Relaxed surfaces of ClLi3As2Ni2 (I4/mmm)

Miller indices refer to the conventional cell with roughly a = 3.8 Å, c = 17.3 Å. A slab's termination, or an adsorbate's site, needn't be the most stable one. Unless it was free, the lattice is the bulk crystal's, which may come from another functional.

A (001) slab (4 As, 2 Cl, 6 Li and 4 Ni atoms), relaxed in r2SCAN with the first 6 atoms held:
16
Lattice="3.8595 0 0 0 3.8595 0 0 0 28.5683" pbc="T T F"
Li 0 0 13.105
Cl 1.93 1.93 13.105
Li 1.93 1.93 15.463
As 0 0 15.993
Ni 1.93 0 17.322
Ni 0 1.93 17.322
Li 0 0 7.081
As 1.93 1.93 7.547
Ni 1.93 0 8.89
Ni 0 1.93 8.89
As 0 0 10.216
Li 1.93 1.93 10.745
As 1.93 1.93 18.642
Li 0 0 19.245
Li 1.93 1.93 21.36
Cl 0 0 21.606
